Relaxed point defects in MoS2 (P63/mmc)

Each is one defect in a periodic cell, named by the atoms that it adds and removes. Nearby atoms may have rearranged, and its site needn't be the most stable one. Unless it was free, the lattice is the bulk crystal's, which may come from another functional.

One interstitial Co atom (CoMo18S36, charge +3), loosely relaxed in r2SCAN+rVV10:
55
Lattice="9.5191 0 0 4.7596 8.2438 0 0 0 12.4349" pbc="T T T"
S 1.531 0.89 1.525
S 4.765 0.916 1.515
S 8.012 0.887 1.52
S 3.17 3.674 1.513
S 6.37 3.681 1.506
S 9.531 3.675 1.539
S 7.942 6.425 1.541
S 11.116 6.424 1.544
S 4.769 6.505 1.525
Mo 3.179 1.839 3.048
Mo 6.345 1.841 3.041
Mo 4.763 4.576 3.038
Mo 9.517 1.851 3.11
Mo 7.938 4.587 3.082
Mo 11.113 4.586 3.088
Mo 6.357 7.323 3.113
Mo 9.524 7.339 3.088
Mo 12.689 7.332 3.112
S 1.611 0.938 4.635
S 7.917 0.941 4.639
S 4.771 0.952 4.616
S 3.204 3.664 4.615
S 6.333 3.662 4.609
S 4.765 6.393 4.637
S 9.525 3.687 4.651
S 7.952 6.415 4.653
S 11.105 6.418 4.655
S 3.173 1.824 7.775
S 6.326 1.829 7.776
S 9.514 1.847 7.793
S 4.753 4.556 7.776
S 7.948 4.583 7.815
S 11.076 4.579 7.813
S 6.363 7.306 7.79
S 9.51 7.294 7.814
S 12.665 7.305 7.791
Mo 1.591 0.913 9.32
Mo 4.755 0.907 9.342
Mo 7.92 0.918 9.315
Mo 3.163 3.66 9.341
Mo 6.344 3.659 9.344
Mo 4.761 6.394 9.315
Mo 9.514 3.665 9.387
Mo 7.933 6.402 9.386
Mo 11.098 6.405 9.384
S 9.508 1.743 10.91
S 3.163 1.822 10.886
S 6.337 1.822 10.887
S 4.75 4.57 10.887
S 7.911 4.563 10.922
S 11.106 4.568 10.915
S 9.513 7.328 10.913
S 6.27 7.353 10.91
S 12.753 7.36 10.896
Co 14.257 8.226 12.433

One interstitial Co atom (CoMo18S36, charge +1, atomic moments summing to 1.9 μB), loosely relaxed in r2SCAN+rVV10:
55
Lattice="9.5191 0 0 4.7596 8.2438 0 0 0 12.4349" pbc="T T T"
Co 3.084 1.832 0.472
S 1.513 0.858 1.582
S 4.762 0.92 1.571
S 7.915 0.915 1.582
S 3.193 3.701 1.582
S 6.342 3.668 1.58
S 9.509 3.657 1.576
S 4.753 6.404 1.589
S 7.918 6.404 1.578
S 11.096 6.413 1.572
Mo 6.337 1.838 3.134
Mo 9.492 1.825 3.138
Mo 4.765 4.578 3.148
Mo 7.925 4.572 3.128
Mo 11.087 4.577 3.125
Mo 9.5 7.313 3.127
Mo 12.676 7.32 3.134
Mo 3.153 1.827 3.165
Mo 6.332 7.302 3.152
S 1.57 0.909 4.696
S 4.752 0.909 4.684
S 7.917 0.91 4.692
S 3.16 3.668 4.69
S 6.351 3.661 4.696
S 9.515 3.662 4.687
S 4.744 6.409 4.702
S 7.936 6.403 4.693
S 11.092 6.407 4.684
S 6.37 1.84 7.746
S 9.523 1.84 7.748
S 4.782 4.59 7.746
S 11.109 4.591 7.747
S 6.357 7.322 7.747
S 9.534 7.32 7.747
S 3.189 1.837 7.75
S 7.946 4.584 7.759
S 12.703 7.331 7.757
Mo 1.587 0.913 9.287
Mo 4.799 0.91 9.286
Mo 7.95 0.924 9.31
Mo 3.19 3.696 9.286
Mo 6.362 3.67 9.308
Mo 9.537 3.67 9.309
Mo 4.777 6.419 9.308
Mo 7.949 6.421 9.308
Mo 11.12 6.417 9.308
S 3.197 1.839 10.786
S 6.359 1.831 10.857
S 9.536 1.831 10.857
S 4.768 4.585 10.856
S 7.945 4.584 10.863
S 11.122 4.584 10.86
S 6.356 7.335 10.855
S 9.536 7.332 10.859
S 12.704 7.33 10.863

One interstitial Co atom (CoMo18S36, atomic moments summing to 0.9 μB), loosely relaxed in r2SCAN+rVV10:
55
Lattice="9.5191 0 0 4.7596 8.2438 0 0 0 12.4349" pbc="T T T"
Co 3.162 1.824 0.523
S 1.56 0.902 1.525
S 4.784 0.913 1.527
S 3.182 3.685 1.528
S 7.937 0.924 1.563
S 6.346 3.665 1.556
S 9.526 3.667 1.558
S 4.767 6.412 1.561
S 7.938 6.416 1.557
S 11.111 6.415 1.558
Mo 3.17 1.827 3.147
Mo 6.348 1.833 3.113
Mo 9.513 1.834 3.119
Mo 4.763 4.579 3.113
Mo 7.93 4.576 3.104
Mo 11.099 4.579 3.117
Mo 6.346 7.318 3.118
Mo 9.517 7.319 3.116
Mo 12.693 7.326 3.11
S 1.583 0.912 4.671
S 4.767 0.912 4.668
S 7.933 0.913 4.67
S 3.174 3.67 4.668
S 6.352 3.666 4.666
S 9.518 3.669 4.667
S 4.758 6.412 4.67
S 7.937 6.408 4.666
S 11.114 6.415 4.669
S 3.171 1.832 7.776
S 6.35 1.837 7.766
S 9.511 1.836 7.767
S 4.765 4.582 7.767
S 7.931 4.58 7.778
S 11.096 4.583 7.767
S 6.344 7.319 7.766
S 9.517 7.319 7.766
S 12.69 7.327 7.772
Mo 1.575 0.91 9.316
Mo 4.774 0.909 9.315
Mo 7.933 0.921 9.327
Mo 3.173 3.683 9.316
Mo 6.346 3.666 9.329
Mo 9.522 3.665 9.33
Mo 4.763 6.412 9.326
Mo 7.934 6.417 9.329
Mo 11.105 6.413 9.324
S 3.171 1.831 10.862
S 6.34 1.826 10.879
S 9.518 1.824 10.879
S 4.752 4.58 10.88
S 7.93 4.579 10.885
S 11.107 4.582 10.88
S 6.339 7.33 10.879
S 9.521 7.328 10.879
S 12.689 7.326 10.88

One interstitial Co atom (CoMo18S36, charge +2, atomic moments summing to 2.8 μB), loosely relaxed in r2SCAN+rVV10:
55
Lattice="9.5191 0 0 4.7596 8.2438 0 0 0 12.4349" pbc="T T T"
Co 3.135 1.809 0.467
S 1.515 0.877 1.601
S 4.793 0.891 1.599
S 7.922 0.919 1.597
S 3.164 3.706 1.597
S 6.345 3.665 1.587
S 9.504 3.665 1.588
S 4.753 6.405 1.595
S 7.923 6.403 1.587
S 11.094 6.408 1.59
Mo 6.339 1.84 3.148
Mo 4.763 4.57 3.146
Mo 7.919 4.574 3.14
Mo 11.074 4.574 3.147
Mo 9.498 7.306 3.148
Mo 12.676 7.319 3.141
Mo 3.155 1.822 3.166
Mo 9.493 1.841 3.152
Mo 6.339 7.302 3.152
S 1.573 0.91 4.703
S 4.748 0.911 4.701
S 7.919 0.909 4.702
S 3.162 3.662 4.697
S 6.341 3.664 4.707
S 9.506 3.667 4.709
S 4.745 6.405 4.701
S 7.923 6.404 4.709
S 11.095 6.408 4.701
S 3.187 1.837 7.738
S 6.371 1.839 7.734
S 9.522 1.838 7.736
S 4.781 4.594 7.734
S 7.945 4.584 7.748
S 11.11 4.592 7.733
S 6.355 7.323 7.736
S 9.535 7.318 7.733
S 12.704 7.332 7.746
Mo 1.58 0.911 9.276
Mo 4.803 0.907 9.274
Mo 7.949 0.924 9.3
Mo 3.189 3.704 9.274
Mo 6.361 3.672 9.298
Mo 9.538 3.671 9.297
Mo 4.776 6.42 9.3
Mo 7.949 6.423 9.297
Mo 11.122 6.419 9.299
S 3.193 1.841 10.746
S 6.359 1.832 10.845
S 9.53 1.833 10.847
S 4.769 4.589 10.847
S 11.118 4.588 10.848
S 6.355 7.333 10.847
S 9.534 7.33 10.848
S 7.945 4.584 10.85
S 12.703 7.332 10.855

One interstitial Co atom (CoMo38S76, charge -1), loosely relaxed in r2SCAN+rVV10:
115
Lattice="-11.1057 -8.2438 0 1.5865 -13.7397 0 -3.173 -5.4959 12.4349" pbc="T T T"
Co -7.938 -6.414 0.545
S -7.978 -21.092 1.479
S -9.52 -18.319 1.538
S -6.346 -18.268 1.479
S -7.935 -15.567 1.546
S -4.759 -15.569 1.546
S -1.588 -15.573 1.547
S -9.52 -12.822 1.547
S -6.347 -12.821 1.547
S -3.174 -12.825 1.547
S -0.004 -12.824 1.547
S -11.108 -10.079 1.548
S -7.932 -10.077 1.537
S -4.757 -10.079 1.545
S -1.584 -10.079 1.548
S -6.301 -7.352 1.479
S -3.168 -7.329 1.546
S 0.001 -7.329 1.547
S -4.756 -4.581 1.536
S -1.588 -4.582 1.547
Mo -6.345 -20.15 3.097
Mo -9.524 -20.142 3.108
Mo -7.944 -17.4 3.108
Mo -4.745 -17.405 3.106
Mo -9.519 -14.651 3.105
Mo -6.346 -14.652 3.101
Mo -3.174 -14.654 3.105
Mo -0.003 -14.656 3.102
Mo -11.109 -11.907 3.105
Mo -7.932 -11.906 3.102
Mo -4.757 -11.906 3.105
Mo -1.587 -11.91 3.106
Mo -9.513 -9.169 3.108
Mo -6.349 -9.169 3.108
Mo -3.169 -9.161 3.101
Mo 0.001 -9.159 3.103
Mo -4.753 -6.401 3.107
Mo -1.584 -6.413 3.105
Mo -3.172 -3.662 3.102
S -7.926 -21.064 4.647
S -6.346 -18.328 4.645
S -6.353 -7.325 4.646
S -9.52 -18.32 4.663
S -3.171 -18.321 4.662
S -11.103 -15.574 4.66
S -7.931 -15.569 4.661
S -4.764 -15.571 4.66
S -1.589 -15.574 4.66
S -9.52 -12.82 4.66
S -6.347 -12.821 4.659
S -3.175 -12.826 4.662
S -0.002 -12.828 4.662
S -11.11 -10.075 4.66
S -7.932 -10.076 4.662
S -4.756 -10.075 4.662
S -1.584 -10.078 4.66
S -3.172 -7.333 4.661
S -1.59 -4.582 4.66
S -11.111 -22.896 7.761
S -9.519 -20.153 7.766
S -6.344 -20.15 7.766
S -11.106 -17.405 7.766
S -7.933 -17.405 7.766
S -4.761 -17.401 7.766
S -1.592 -17.399 7.761
S -12.692 -14.66 7.762
S -9.518 -14.661 7.76
S -6.347 -14.654 7.766
S -3.174 -14.654 7.767
S -11.105 -11.906 7.778
S -7.927 -11.903 7.76
S -4.758 -11.906 7.767
S -1.587 -11.907 7.767
S -9.513 -9.156 7.761
S -6.345 -9.158 7.766
S -3.173 -9.16 7.766
S -4.759 -6.41 7.766
Mo -9.52 -23.803 9.315
Mo -11.108 -21.068 9.323
Mo -7.932 -21.067 9.322
Mo -12.694 -18.32 9.324
Mo -9.52 -18.322 9.323
Mo -6.347 -18.321 9.323
Mo -3.176 -18.319 9.322
Mo -11.106 -15.572 9.32
Mo -7.933 -15.574 9.322
Mo -4.761 -15.571 9.323
Mo -1.588 -15.572 9.321
Mo -12.704 -12.83 9.315
Mo -9.508 -12.831 9.313
Mo -6.346 -12.824 9.322
Mo -3.174 -12.825 9.324
Mo -7.934 -10.077 9.321
Mo -4.76 -10.076 9.324
Mo -6.346 -7.328 9.324
Mo -3.174 -7.331 9.322
S -11.104 -22.899 10.878
S -7.934 -22.898 10.879
S -12.693 -20.151 10.881
S -9.519 -20.152 10.88
S -6.345 -20.151 10.881
S -11.105 -17.403 10.88
S -7.933 -17.404 10.88
S -4.761 -17.402 10.881
S -1.586 -17.405 10.878
S -12.693 -14.654 10.877
S -9.518 -14.654 10.877
S -6.347 -14.655 10.88
S -3.173 -14.655 10.882
S -11.106 -11.907 10.897
S -7.934 -11.908 10.878
S -4.76 -11.907 10.881
S -6.347 -9.16 10.881
S -3.173 -9.159 10.882
S -4.758 -6.41 10.88

One interstitial Co atom (CoMo18S36, charge +2, atomic moments summing to 2.8 μB), relaxed in HSE06:
55
Lattice="9.5191 0 0 4.7596 8.2438 0 0 0 12.4349" pbc="T T T"
Co 3.156 1.824 0.418
S 7.92 0.915 1.637
S 6.341 3.662 1.628
S 9.501 3.663 1.627
S 4.752 6.404 1.636
S 7.922 6.399 1.626
S 11.09 6.405 1.632
S 1.528 0.883 1.663
S 4.796 0.881 1.661
S 3.16 3.716 1.661
Mo 3.157 1.822 3.188
Mo 6.343 1.837 3.168
Mo 9.49 1.837 3.169
Mo 4.763 4.575 3.168
Mo 7.918 4.571 3.155
Mo 11.071 4.577 3.169
Mo 6.336 7.3 3.169
Mo 9.499 7.299 3.169
Mo 12.675 7.317 3.163
S 1.567 0.905 4.701
S 4.754 0.905 4.701
S 7.919 0.909 4.7
S 3.161 3.666 4.7
S 6.344 3.663 4.703
S 9.498 3.663 4.705
S 4.747 6.404 4.7
S 7.921 6.396 4.705
S 11.092 6.405 4.702
S 3.187 1.839 7.734
S 6.377 1.842 7.737
S 9.514 1.841 7.736
S 4.785 4.599 7.737
S 11.106 4.6 7.736
S 6.352 7.317 7.736
S 9.538 7.316 7.736
S 7.947 4.587 7.755
S 12.704 7.333 7.756
Mo 1.571 0.907 9.247
Mo 4.809 0.905 9.248
Mo 3.188 3.711 9.249
Mo 7.948 0.928 9.285
Mo 6.36 3.672 9.281
Mo 9.539 3.671 9.28
Mo 4.778 6.419 9.285
Mo 7.949 6.427 9.28
Mo 11.119 6.419 9.285
S 3.185 1.838 10.67
S 6.358 1.833 10.807
S 9.533 1.833 10.806
S 4.768 4.587 10.807
S 7.947 4.587 10.81
S 11.121 4.588 10.81
S 6.355 7.337 10.806
S 9.535 7.335 10.81
S 12.704 7.333 10.817

One interstitial Co atom (CoMo18S36, charge +1, atomic moments summing to 1.9 μB), loosely relaxed in HSE06:
55
Lattice="9.5191 0 0 4.7596 8.2438 0 0 0 12.4349" pbc="T T T"
Co 3.052 1.823 0.418
S 4.765 0.905 1.64
S 7.908 0.912 1.638
S 6.333 3.663 1.636
S 9.501 3.654 1.633
S 4.746 6.399 1.644
S 7.909 6.402 1.635
S 11.087 6.408 1.63
S 1.488 0.852 1.654
S 3.174 3.703 1.651
Mo 3.144 1.821 3.184
Mo 6.33 1.832 3.17
Mo 9.478 1.824 3.179
Mo 4.755 4.574 3.181
Mo 7.917 4.57 3.162
Mo 11.076 4.575 3.165
Mo 6.322 7.295 3.189
Mo 9.494 7.309 3.164
Mo 12.669 7.316 3.169
S 1.562 0.906 4.705
S 4.74 0.907 4.694
S 7.905 0.906 4.707
S 3.152 3.66 4.699
S 6.343 3.658 4.705
S 9.501 3.663 4.702
S 4.735 6.402 4.714
S 7.927 6.395 4.706
S 11.084 6.405 4.698
S 3.201 1.841 7.729
S 6.387 1.845 7.736
S 9.53 1.843 7.739
S 4.797 4.6 7.734
S 11.114 4.598 7.734
S 6.366 7.323 7.737
S 9.545 7.319 7.734
S 7.956 4.588 7.751
S 12.714 7.336 7.752
Mo 1.597 0.917 9.248
Mo 4.813 0.913 9.247
Mo 3.201 3.704 9.244
Mo 7.96 0.929 9.281
Mo 6.372 3.674 9.276
Mo 9.548 3.674 9.276
Mo 4.788 6.423 9.279
Mo 7.959 6.426 9.276
Mo 11.128 6.421 9.277
S 3.214 1.848 10.706
S 6.366 1.834 10.804
S 9.551 1.835 10.804
S 4.776 4.587 10.802
S 7.956 4.588 10.809
S 11.135 4.586 10.804
S 6.369 7.344 10.803
S 9.545 7.339 10.804
S 12.714 7.334 10.812

One interstitial Co atom (CoMo18S36, atomic moments summing to 1 μB), loosely relaxed in HSE06:
55
Lattice="9.5191 0 0 4.7596 8.2438 0 0 0 12.4349" pbc="T T T"
Co 3.157 1.822 0.518
S 1.555 0.899 1.558
S 4.78 0.912 1.566
S 7.935 0.922 1.593
S 3.18 3.682 1.567
S 6.344 3.663 1.587
S 9.523 3.665 1.589
S 4.765 6.411 1.592
S 7.936 6.414 1.588
S 11.108 6.412 1.591
Mo 6.348 1.832 3.119
Mo 9.51 1.833 3.126
Mo 4.761 4.578 3.119
Mo 7.929 4.575 3.112
Mo 11.096 4.577 3.125
Mo 6.345 7.316 3.125
Mo 9.514 7.317 3.124
Mo 12.691 7.325 3.118
Mo 3.169 1.826 3.157
S 6.35 3.665 4.649
S 7.935 6.406 4.65
S 1.581 0.911 4.655
S 4.767 0.91 4.653
S 7.932 0.913 4.654
S 3.173 3.67 4.653
S 9.515 3.668 4.651
S 4.758 6.411 4.653
S 11.111 6.413 4.652
S 3.172 1.833 7.79
S 6.353 1.837 7.782
S 9.513 1.837 7.784
S 4.766 4.584 7.783
S 7.933 4.581 7.794
S 11.098 4.584 7.783
S 6.345 7.321 7.784
S 9.519 7.32 7.782
S 12.692 7.328 7.79
Mo 1.578 0.913 9.309
Mo 4.777 0.911 9.306
Mo 7.936 0.923 9.319
Mo 3.176 3.684 9.307
Mo 6.348 3.667 9.321
Mo 9.524 3.667 9.322
Mo 4.765 6.414 9.319
Mo 7.936 6.418 9.321
Mo 11.106 6.414 9.316
S 3.176 1.833 10.823
S 6.343 1.827 10.847
S 9.521 1.827 10.849
S 4.754 4.581 10.848
S 11.11 4.583 10.848
S 6.342 7.332 10.848
S 9.523 7.33 10.847
S 12.691 7.328 10.849
S 7.932 4.58 10.853

One interstitial Co atom (CoMo18S36, charge -1), loosely relaxed in HSE06:
55
Lattice="9.5191 0 0 4.7596 8.2438 0 0 0 12.4349" pbc="T T T"
Co 3.161 1.822 0.562
S 1.536 0.89 1.507
S 4.804 0.901 1.508
S 3.182 3.706 1.506
S 7.932 0.922 1.585
S 6.349 3.665 1.579
S 9.518 3.666 1.577
S 4.762 6.408 1.584
S 7.935 6.408 1.576
S 11.11 6.413 1.586
Mo 3.168 1.826 3.083
Mo 6.348 1.84 3.117
Mo 9.509 1.84 3.117
Mo 4.768 4.574 3.116
Mo 7.931 4.577 3.11
Mo 11.095 4.572 3.112
Mo 6.35 7.312 3.115
Mo 9.509 7.317 3.112
Mo 12.691 7.325 3.109
S 1.602 0.924 4.623
S 4.742 0.923 4.623
S 7.932 0.914 4.648
S 3.173 3.643 4.624
S 6.35 3.665 4.646
S 9.519 3.665 4.644
S 4.76 6.411 4.646
S 7.934 6.41 4.642
S 11.107 6.411 4.641
S 3.173 1.834 7.812
S 6.346 1.835 7.797
S 9.517 1.835 7.796
S 4.762 4.58 7.798
S 7.934 4.581 7.802
S 11.103 4.581 7.798
S 6.346 7.325 7.796
S 9.519 7.327 7.797
S 12.692 7.329 7.799
Mo 1.584 0.915 9.33
Mo 4.766 0.916 9.332
Mo 7.935 0.923 9.33
Mo 3.175 3.674 9.334
Mo 6.348 3.667 9.331
Mo 9.524 3.666 9.332
Mo 4.765 6.414 9.33
Mo 7.935 6.418 9.331
Mo 11.107 6.415 9.327
S 3.167 1.83 10.903
S 6.343 1.83 10.861
S 9.522 1.828 10.862
S 4.758 4.58 10.861
S 7.933 4.581 10.863
S 11.107 4.583 10.862
S 6.345 7.331 10.862
S 9.521 7.329 10.861
S 12.692 7.328 10.859
